Relaxed surfaces of NbClBr (F-43m)

Miller indices refer to the conventional cell with roughly a = 10.0 Å. A slab's termination, or an adsorbate's site, needn't be the most stable one. Unless it was free, the lattice is the bulk crystal's, which may come from another functional.

A (100) slab (12 Br, 12 Cl and 12 Nb atoms), relaxed in r2SCAN+rVV10:
36
Lattice="7.0579 0 0 0 7.0579 0 0 0 27.5205" pbc="T T F"
Br 3.529 1.693 7.242
Cl 0 1.936 7.157
Cl 0 5.122 7.157
Br 3.529 5.365 7.242
Nb 1.422 0 7.707
Nb 5.636 0 7.707
Nb 0 1.429 9.65
Nb 0 5.629 9.65
Br 1.792 3.529 9.923
Br 5.266 3.529 9.923
Cl 1.962 0 10.066
Cl 5.096 0 10.066
Cl 3.529 1.559 12.379
Br 0 1.746 12.448
Br 0 5.312 12.448
Cl 3.529 5.499 12.379
Nb 2.117 3.529 12.747
Nb 4.941 3.529 12.747
Nb 3.529 2.117 14.773
Nb 3.529 4.941 14.773
Br 1.746 0 15.072
Br 5.312 0 15.072
Cl 1.559 3.529 15.142
Cl 5.499 3.529 15.142
Cl 0 1.962 17.454
Cl 0 5.096 17.454
Br 3.529 1.792 17.597
Br 3.529 5.266 17.597
Nb 1.429 0 17.871
Nb 5.629 0 17.871
Nb 0 1.422 19.814
Nb 0 5.636 19.814
Br 1.693 3.529 20.278
Br 5.365 3.529 20.278
Cl 1.936 0 20.364
Cl 5.122 0 20.364

A (210) slab (20 Br, 20 Cl and 20 Nb atoms), relaxed in r2SCAN+rVV10:
60
Lattice="9.9814 0 0 -4.9907 11.1596 0 0 0 27.4094" pbc="T T F"
Cl -1.519 8.363 7.175
Nb 0.772 8.519 8.003
Br -3.769 10.73 8.424
Cl 1.246 10.881 8.358
Br -1.014 5.046 8.527
Nb -1.142 10.238 8.829
Cl 8.593 1.649 9.459
Br 3.675 1.657 9.594
Cl 1.504 7.06 9.738
Nb -1.059 7.524 9.667
Br 6.272 7.31 9.783
Nb 0.985 1.756 10.101
Nb 0.993 9.411 10.534
Cl 1.478 4.046 10.766
Br 3.73 9.5 10.783
Nb -0.968 3.601 10.941
Br 6.319 3.938 10.891
Cl -1.382 9.514 11.096
Nb 8.954 0.913 11.831
Cl 3.649 6.049 11.825
Cl 1.364 0.341 12.039
Br 6.187 0.579 11.981
Br -1.143 6.154 12.018
Nb 6.046 6.242 12.342
Nb 1.007 2.667 12.768
Br 1.271 8.382 13.103
Cl -3.572 8.553 13.09
Br 3.756 2.758 13.183
Nb 4.038 8.027 13.245
Cl 8.6 2.867 13.261
Cl -1.381 10.524 14.148
Nb 4.038 5.365 14.164
Br 3.756 10.634 14.227
Cl 6.41 4.839 14.32
Br 1.271 5.009 14.306
Nb 1.007 10.725 14.641
Nb 6.046 7.149 15.067
Br 1.197 1.653 15.429
Cl 6.354 1.891 15.37
Br -1.143 7.237 15.391
Nb 3.963 1.319 15.578
Cl 3.649 7.343 15.585
Cl -1.382 3.878 16.313
Br -3.662 9.453 16.518
Nb -0.968 9.791 16.468
Br 3.73 3.892 16.626
Cl 1.478 9.345 16.643
Nb 0.993 3.98 16.875
Nb 5.975 0.476 17.308
Br 6.272 6.081 17.626
Nb -1.059 5.868 17.742
Cl 1.504 6.331 17.671
Br 8.666 0.575 17.815
Cl 3.602 0.583 17.951
Nb -1.142 3.153 18.58
Br -1.014 8.346 18.883
Br 6.213 2.662 18.986
Cl 1.246 2.51 19.051
Nb 0.772 4.873 19.407
Cl -1.519 5.028 20.235

A (110) slab (12 Br, 12 Cl and 12 Nb atoms), relaxed in r2SCAN+rVV10:
36
Lattice="7.0579 0 0 0 9.9814 0 0 0 25.7399" pbc="T T F"
Cl 0 1.531 7.19
Br 3.529 1.08 7.444
Nb 0 9.219 7.97
Cl 1.954 8.5 9.172
Cl 5.104 8.5 9.172
Nb 1.451 1.065 9.277
Nb 5.607 1.065 9.277
Br 1.761 3.724 9.332
Br 5.297 3.724 9.332
Nb 0 8.996 10.688
Cl 3.529 6.361 10.879
Br 3.529 1.165 11.082
Br 0 6.247 11.055
Cl 0 1.384 11.233
Nb 3.529 3.963 11.433
Cl 1.571 3.589 12.87
Cl 5.487 3.589 12.87
Nb 2.124 5.968 12.87
Nb 4.934 5.968 12.87
Br 1.751 8.747 12.87
Br 5.306 8.747 12.87
Nb 3.529 3.963 14.307
Cl 0 1.384 14.507
Br 3.529 1.165 14.657
Br 0 6.247 14.685
Cl 3.529 6.361 14.861
Nb 0 8.996 15.052
Br 1.761 3.724 16.408
Br 5.297 3.724 16.408
Nb 1.451 1.065 16.463
Nb 5.607 1.065 16.463
Cl 1.954 8.5 16.568
Cl 5.104 8.5 16.568
Nb 0 9.219 17.77
Br 3.529 1.08 18.296
Cl 0 1.531 18.55

A (100) slab (20 Br, 20 Cl and 20 Nb atoms), relaxed in r2SCAN+rVV10 with the first 24 atoms held:
60
Lattice="7.0579 0 0 0 7.0579 0 0 0 37.502" pbc="T T F"
Nb 3.529 2.125 14.753
Nb 3.529 4.933 14.753
Br 1.763 0 15.007
Br 5.295 0 15.007
Cl 1.578 3.529 15.14
Cl 5.48 3.529 15.14
Cl 0 1.951 17.371
Cl 0 5.107 17.371
Br 3.529 1.766 17.504
Br 3.529 5.292 17.504
Nb 1.404 0 17.758
Nb 5.654 0 17.758
Nb 0 1.404 19.743
Nb 0 5.654 19.743
Br 1.766 3.529 19.998
Br 5.292 3.529 19.998
Cl 1.951 0 20.131
Cl 5.107 0 20.131
Cl 3.529 1.578 22.362
Cl 3.529 5.48 22.362
Br 0 1.763 22.495
Br 0 5.295 22.495
Nb 2.125 3.529 22.749
Nb 4.933 3.529 22.749
Cl 0 1.936 7.139
Cl 0 5.122 7.139
Br 3.529 1.693 7.225
Br 3.529 5.365 7.225
Nb 1.422 0 7.69
Nb 5.636 0 7.69
Nb 0 1.429 9.633
Nb 0 5.629 9.633
Br 1.792 3.529 9.905
Br 5.266 3.529 9.905
Cl 1.962 0 10.05
Cl 5.096 0 10.05
Cl 3.529 1.563 12.358
Br 0 1.748 12.431
Br 0 5.31 12.431
Cl 3.529 5.494 12.358
Nb 2.114 3.529 12.732
Nb 4.944 3.529 12.732
Nb 3.529 2.114 24.77
Nb 3.529 4.944 24.77
Br 1.748 0 25.071
Br 5.31 0 25.071
Cl 1.563 3.529 25.144
Cl 5.494 3.529 25.144
Cl 0 1.962 27.452
Cl 0 5.096 27.452
Br 3.529 1.792 27.597
Br 3.529 5.266 27.597
Nb 1.429 0 27.869
Nb 5.629 0 27.869
Nb 0 1.422 29.812
Nb 0 5.636 29.812
Br 1.693 3.529 30.277
Br 5.365 3.529 30.277
Cl 1.936 0 30.363
Cl 5.122 0 30.363
